Relaxed surfaces of Ta3MgZr2C6 (C2/m)

Miller indices refer to the conventional cell with roughly a = 5.6 Å, b = 9.6 Å, c = 5.6 Å, beta = 109.3°. A slab's termination, or an adsorbate's site, needn't be the most stable one. Unless it was free, the lattice is the bulk crystal's, which may come from another functional.

A (131) slab (24 C, 4 Mg, 12 Ta and 8 Zr atoms), relaxed in r2SCAN:
48
Lattice="7.2207 0 0 -2.9586 8.6205 0 0 0 21.9499" pbc="T T F"
C 4.293 1.444 7.454
C 5.742 4.274 7.539
C -0.04 7.205 7.549
C 7.047 0.103 7.629
Zr 2.081 0.753 7.592
C 1.272 2.943 7.59
Zr 3.492 3.647 7.604
C 2.652 5.818 7.614
Mg 4.912 6.498 7.56
Ta 6.366 2.201 7.727
Ta 0.578 5.074 7.716
Ta 1.998 7.948 7.718
Ta 7.122 0.016 9.803
C 1.984 0.792 9.837
Mg 4.19 1.494 9.842
C 6.422 2.188 9.782
C 3.413 3.686 9.846
C 0.617 5.054 9.767
Ta 2.749 5.796 9.849
C 2.038 7.918 9.779
Ta 1.351 2.916 9.87
Zr 5.6 4.384 9.882
C 4.822 6.544 9.916
Zr -0.197 7.242 9.866
C 7.138 0.039 12.034
Ta 1.991 0.787 12.101
Zr 6.36 2.199 12.068
C 1.327 2.897 12.104
Ta 3.389 3.667 12.08
Mg 0.549 5.089 12.108
C 2.756 5.791 12.113
Ta 4.839 6.567 12.147
Zr 1.978 7.962 12.084
C 4.123 1.529 12.183
C 5.538 4.395 12.168
C -0.257 7.286 12.171
Ta 4.162 1.509 14.234
Ta 5.595 4.382 14.223
Ta -0.217 7.256 14.232
C 2.088 0.765 14.336
Zr 1.248 2.936 14.346
C 4.914 6.481 14.321
Mg 7.048 0.085 14.39
C 6.218 2.309 14.411
C 3.468 3.64 14.36
Zr 2.659 5.83 14.358
C 1.822 7.998 14.401
C 0.447 5.139 14.496

A (131) slab with H added as an adsorbate (24 C, 1 H, 4 Mg, 12 Ta and 8 Zr atoms), relaxed in r2SCAN with the first 24 atoms held:
49
Lattice="7.2207 0 0 -2.9586 8.6205 0 0 0 21.9499" pbc="T T F"
C 4.293 1.444 6.204
Zr 2.081 0.753 6.342
C 1.272 2.943 6.34
C 5.742 4.274 6.289
Mg 4.912 6.498 6.31
C -0.04 7.205 6.299
C 7.047 0.103 6.379
Zr 3.492 3.647 6.354
C 2.652 5.818 6.364
Ta 6.366 2.201 6.477
Ta 0.578 5.074 6.466
Ta 1.998 7.948 6.468
C 6.422 2.188 8.532
C 0.617 5.054 8.517
C 2.038 7.918 8.529
Ta 7.122 0.016 8.553
C 1.984 0.792 8.587
Mg 4.19 1.494 8.592
Ta 1.351 2.916 8.62
C 3.413 3.686 8.596
Zr 5.6 4.384 8.632
Ta 2.749 5.796 8.599
Zr -0.197 7.242 8.616
C 4.822 6.544 8.666
C 7.131 0.041 10.778
Ta 1.986 0.79 10.837
Zr 6.355 2.199 10.807
C 1.318 2.902 10.848
Ta 3.386 3.676 10.809
Mg 0.543 5.085 10.849
Zr 1.987 7.953 10.84
C 4.119 1.525 10.936
C 5.531 4.393 10.909
C 2.749 5.79 10.871
Ta 4.835 6.564 10.867
C -0.261 7.275 10.935
Ta 4.118 1.563 12.97
Ta 5.585 4.369 12.965
Ta -0.288 7.215 12.969
Mg 7.1 0.121 13.086
C 2.091 0.78 13.085
Zr 1.229 2.942 13.084
C 3.462 3.646 13.124
Zr 2.675 5.791 13.084
C 4.916 6.489 13.081
C 6.219 2.326 13.157
C 0.436 5.148 13.237
C 1.861 8.033 13.246
H 2.241 7.882 14.287

A (131) slab with H added as an adsorbate (24 C, 1 H, 4 Mg, 12 Ta and 8 Zr atoms), relaxed in r2SCAN with the first 24 atoms held:
49
Lattice="7.2207 0 0 -2.9586 8.6205 0 0 0 21.9499" pbc="T T F"
C 4.293 1.444 6.204
Zr 2.081 0.753 6.342
C 1.272 2.943 6.34
C 5.742 4.274 6.289
Mg 4.912 6.498 6.31
C -0.04 7.205 6.299
C 7.047 0.103 6.379
Zr 3.492 3.647 6.354
C 2.652 5.818 6.364
Ta 6.366 2.201 6.477
Ta 0.578 5.074 6.466
Ta 1.998 7.948 6.468
C 6.422 2.188 8.532
C 0.617 5.054 8.517
C 2.038 7.918 8.529
Ta 7.122 0.016 8.553
C 1.984 0.792 8.587
Mg 4.19 1.494 8.592
Ta 1.351 2.916 8.62
C 3.413 3.686 8.596
Zr 5.6 4.384 8.632
Ta 2.749 5.796 8.599
Zr -0.197 7.242 8.616
C 4.822 6.544 8.666
C 7.142 0.04 10.791
Ta 1.991 0.784 10.834
Zr 6.368 2.196 10.802
C 1.332 2.896 10.848
Ta 3.395 3.663 10.823
Mg 0.548 5.085 10.846
Zr 1.984 7.963 10.819
C 4.13 1.527 10.927
C 5.541 4.402 10.93
C 2.762 5.788 10.86
Ta 4.831 6.583 10.86
C -0.256 7.28 10.923
Ta 4.16 1.501 12.977
Ta 5.614 4.341 12.963
Ta -0.169 7.265 12.968
Mg 7.034 0.16 13.1
C 2.094 0.76 13.096
Zr 1.265 2.921 13.083
C 3.472 3.629 13.105
Zr 2.636 5.803 13.085
C 6.226 2.317 13.171
C 0.463 5.135 13.217
C 4.92 6.501 13.187
C 1.833 8.002 13.159
H 4.43 6.818 14.146

A (131) slab with S added as an adsorbate (24 C, 4 Mg, 1 S, 12 Ta and 8 Zr atoms), relaxed in r2SCAN with the first 24 atoms held:
49
Lattice="7.2207 0 0 -2.9586 8.6205 0 0 0 21.9499" pbc="T T F"
C 4.293 1.444 6.204
Zr 2.081 0.753 6.342
C 1.272 2.943 6.34
C 5.742 4.274 6.289
Mg 4.912 6.498 6.31
C -0.04 7.205 6.299
C 7.047 0.103 6.379
Zr 3.492 3.647 6.354
C 2.652 5.818 6.364
Ta 6.366 2.201 6.477
Ta 0.578 5.074 6.466
Ta 1.998 7.948 6.468
C 6.422 2.188 8.532
C 0.617 5.054 8.517
C 2.038 7.918 8.529
Ta 7.122 0.016 8.553
C 1.984 0.792 8.587
Mg 4.19 1.494 8.592
Ta 1.351 2.916 8.62
C 3.413 3.686 8.596
Zr 5.6 4.384 8.632
Ta 2.749 5.796 8.599
Zr -0.197 7.242 8.616
C 4.822 6.544 8.666
C 7.139 0.05 10.769
Ta 1.99 0.786 10.82
Zr 6.36 2.2 10.801
C 1.328 2.896 10.845
Ta 3.39 3.661 10.823
Zr 1.995 7.963 10.816
C 4.127 1.53 10.922
C 5.54 4.405 10.925
Mg 0.55 5.09 10.862
C 2.761 5.788 10.862
Ta 4.848 6.531 10.949
C -0.243 7.289 10.927
Ta 4.148 1.515 12.966
Ta 5.606 4.322 13.031
C 4.88 6.565 13.015
Ta -0.149 7.295 12.994
Mg 7.022 0.158 13.102
C 2.087 0.768 13.093
Zr 1.258 2.926 13.081
C 3.454 3.615 13.093
C 1.82 8.008 13.146
C 6.214 2.322 13.161
C 0.459 5.139 13.241
Zr 2.632 5.803 13.152
S 4.848 6.181 14.74

A (131) slab with S added as an adsorbate (24 C, 4 Mg, 1 S, 12 Ta and 8 Zr atoms), relaxed in r2SCAN with the first 24 atoms held:
49
Lattice="7.2207 0 0 -2.9586 8.6205 0 0 0 21.9499" pbc="T T F"
C 4.293 1.444 6.204
Zr 2.081 0.753 6.342
C 1.272 2.943 6.34
C 5.742 4.274 6.289
Mg 4.912 6.498 6.31
C -0.04 7.205 6.299
C 7.047 0.103 6.379
Zr 3.492 3.647 6.354
C 2.652 5.818 6.364
Ta 6.366 2.201 6.477
Ta 0.578 5.074 6.466
Ta 1.998 7.948 6.468
C 6.422 2.188 8.532
C 0.617 5.054 8.517
C 2.038 7.918 8.529
Ta 7.122 0.016 8.553
C 1.984 0.792 8.587
Mg 4.19 1.494 8.592
Ta 1.351 2.916 8.62
C 3.413 3.686 8.596
Zr 5.6 4.384 8.632
Ta 2.749 5.796 8.599
Zr -0.197 7.242 8.616
C 4.822 6.544 8.666
C 7.135 0.042 10.781
Ta 1.989 0.798 10.824
Zr 6.371 2.197 10.812
Ta 3.375 3.666 10.841
Zr 1.979 7.965 10.83
C 4.128 1.531 10.916
C 1.325 2.903 10.866
C 5.548 4.397 10.917
Mg 0.571 5.081 10.876
C 2.749 5.795 10.864
Ta 4.823 6.572 10.895
C -0.258 7.29 10.927
Ta 4.181 1.517 12.968
Ta 5.543 4.359 12.95
Ta -0.246 7.339 12.965
Mg 7.031 0.094 13.146
C 2.074 0.771 13.1
C 3.501 3.617 13.068
C 4.894 6.483 13.066
C 1.808 8.005 13.145
C 6.207 2.301 13.162
Zr 1.261 2.907 13.173
Zr 2.686 5.854 13.184
C 0.406 5.162 13.283
S 1.055 4.826 14.961

A (10-1) slab (24 C, 4 Mg, 12 Ta and 8 Zr atoms), relaxed in r2SCAN:
48
Lattice="6.4725 0 0 0 9.6091 0 0 0 21.9625" pbc="T T F"
C 3.349 0 7.447
C 6.448 0 7.604
Zr 1.648 1.622 7.599
C 3.374 3.179 7.551
C 6.403 3.189 7.622
Mg 1.653 4.805 7.561
C 3.374 6.43 7.551
C 6.403 6.42 7.622
Zr 1.648 7.987 7.599
Ta 4.859 1.6 7.735
Ta 4.886 4.805 7.71
Ta 4.859 8.009 7.735
Ta 0.04 0 9.832
Mg 3.225 0 9.841
C 1.554 1.617 9.845
C 4.916 1.604 9.789
C 4.916 4.805 9.769
C 1.554 7.993 9.845
C 4.916 8.005 9.789
Ta 0.024 3.238 9.858
Zr 3.209 3.209 9.88
C 1.546 4.805 9.925
Ta 0.024 6.371 9.858
Zr 3.209 6.401 9.88
C 0.042 0 12.037
Ta 1.564 1.566 12.104
Zr 4.851 1.596 12.082
C 0.034 3.188 12.118
Ta 1.547 4.805 12.131
Mg 4.835 4.805 12.122
C 0.034 6.421 12.118
Ta 1.564 8.043 12.104
Zr 4.851 8.013 12.082
C 3.144 0 12.194
C 3.144 3.2 12.174
C 3.144 6.409 12.174
Ta 3.201 3.204 14.228
Ta 3.201 6.405 14.228
Ta 3.174 0 14.253
C 1.657 1.615 14.34
C 1.657 7.994 14.34
Mg 6.406 0 14.402
C 4.686 1.625 14.411
Zr 6.412 3.182 14.364
C 1.612 4.805 14.358
Zr 6.412 6.427 14.364
C 4.686 7.984 14.411
C 4.711 4.805 14.516

A (10-1) slab with H added as an adsorbate (24 C, 1 H, 4 Mg, 12 Ta and 8 Zr atoms), relaxed in r2SCAN with the first 24 atoms held:
49
Lattice="6.4725 0 0 0 9.6091 0 0 0 21.9625" pbc="T T F"
C 3.349 0 6.197
Zr 1.648 1.622 6.349
C 3.374 3.179 6.301
Mg 1.653 4.805 6.311
C 3.374 6.43 6.301
Zr 1.648 7.987 6.349
C 6.448 0 6.354
C 6.403 3.189 6.372
C 6.403 6.42 6.372
Ta 4.859 1.6 6.485
Ta 4.886 4.805 6.46
Ta 4.859 8.009 6.485
C 4.916 1.604 8.539
C 4.916 4.805 8.519
C 4.916 8.005 8.539
Ta 0.04 0 8.582
Mg 3.225 0 8.591
C 1.554 1.617 8.595
Ta 0.024 3.238 8.608
Zr 3.209 3.209 8.63
Ta 0.024 6.371 8.608
Zr 3.209 6.401 8.63
C 1.554 7.993 8.595
C 1.546 4.805 8.675
C 0.033 0.001 10.787
Ta 1.553 1.577 10.82
Zr 4.845 1.605 10.826
Zr 4.858 8.015 10.84
C 3.141 0.005 10.947
C 0.03 3.185 10.869
C 3.137 3.201 10.917
Ta 1.556 4.786 10.867
Mg 4.836 4.802 10.861
C 0.027 6.418 10.868
C 3.149 6.41 10.932
Ta 1.562 8.041 10.855
Ta 3.115 0.061 12.992
Ta 3.201 3.203 12.974
Ta 3.165 6.36 12.964
Mg 6.435 0.042 13.092
C 1.655 1.617 13.118
Zr 6.407 3.179 13.11
C 1.611 4.807 13.125
Zr 6.44 6.386 13.091
C 1.654 7.98 13.078
C 4.676 1.617 13.162
C 4.704 4.794 13.265
C 4.705 8.005 13.257
H 5.144 8.073 14.286

A (10-1) slab with S added as an adsorbate (24 C, 4 Mg, 1 S, 12 Ta and 8 Zr atoms), relaxed in r2SCAN with the first 24 atoms held:
49
Lattice="6.4725 0 0 0 9.6091 0 0 0 21.9625" pbc="T T F"
C 3.349 0 6.197
Zr 1.648 1.622 6.349
C 3.374 3.179 6.301
Mg 1.653 4.805 6.311
C 3.374 6.43 6.301
Zr 1.648 7.987 6.349
C 6.448 0 6.354
C 6.403 3.189 6.372
C 6.403 6.42 6.372
Ta 4.859 1.6 6.485
Ta 4.886 4.805 6.46
Ta 4.859 8.009 6.485
C 4.916 1.604 8.539
C 4.916 4.805 8.519
C 4.916 8.005 8.539
Ta 0.04 0 8.582
Mg 3.225 0 8.591
C 1.554 1.617 8.595
Ta 0.024 3.238 8.608
Zr 3.209 3.209 8.63
Ta 0.024 6.371 8.608
Zr 3.209 6.401 8.63
C 1.554 7.993 8.595
C 1.546 4.805 8.675
Zr 4.854 1.602 10.837
Ta 1.568 8.045 10.822
Zr 4.856 8.011 10.813
C 0.043 9.605 10.781
Ta 1.577 1.59 10.948
C 0.036 3.194 10.867
C 3.139 3.199 10.929
Ta 1.557 4.797 10.882
Mg 4.84 4.801 10.859
C 0.036 6.424 10.862
C 3.149 6.407 10.914
C 3.157 9.603 10.952
C 1.601 1.557 13.023
Ta 3.26 3.254 13.04
Ta 3.189 6.404 12.959
Ta 3.236 9.529 13.02
C 1.618 4.845 13.1
Zr 6.436 6.439 13.094
C 1.674 8.001 13.113
Mg 6.364 9.569 13.121
C 4.702 1.649 13.168
Zr 6.389 3.217 13.17
C 4.688 7.989 13.152
C 4.719 4.801 13.255
S 1.781 1.955 14.74

A (10-1) slab with S added as an adsorbate (24 C, 4 Mg, 1 S, 12 Ta and 8 Zr atoms), relaxed in r2SCAN with the first 24 atoms held:
49
Lattice="6.4725 0 0 0 9.6091 0 0 0 21.9625" pbc="T T F"
C 3.349 0 6.197
Zr 1.648 1.622 6.349
C 3.374 3.179 6.301
Mg 1.653 4.805 6.311
C 3.374 6.43 6.301
Zr 1.648 7.987 6.349
C 6.448 0 6.354
C 6.403 3.189 6.372
C 6.403 6.42 6.372
Ta 4.859 1.6 6.485
Ta 4.886 4.805 6.46
Ta 4.859 8.009 6.485
C 4.916 1.604 8.539
C 4.916 4.805 8.519
C 4.916 8.005 8.539
Ta 0.04 0 8.582
Mg 3.225 0 8.591
C 1.554 1.617 8.595
Ta 0.024 3.238 8.608
Zr 3.209 3.209 8.63
Ta 0.024 6.371 8.608
Zr 3.209 6.401 8.63
C 1.554 7.993 8.595
C 1.546 4.805 8.675
C 0.041 0 10.804
Ta 1.564 1.563 10.831
Zr 4.864 1.593 10.83
Ta 1.564 8.046 10.831
Zr 4.864 8.016 10.83
C 3.146 0 10.932
C 0.031 3.188 10.871
C 3.149 3.197 10.924
Ta 1.512 4.805 10.907
Mg 4.856 4.805 10.888
C 0.031 6.421 10.871
C 3.149 6.412 10.924
Ta 3.183 0 12.991
Ta 3.162 3.154 12.955
Ta 3.162 6.455 12.955
C 1.651 1.612 13.11
C 1.661 4.805 13.064
C 1.651 7.997 13.11
Mg 6.41 0 13.162
C 4.681 1.617 13.16
Zr 6.426 3.155 13.196
Zr 6.427 6.454 13.196
C 4.681 7.993 13.16
C 4.677 4.805 13.293
S 5.413 4.805 14.968
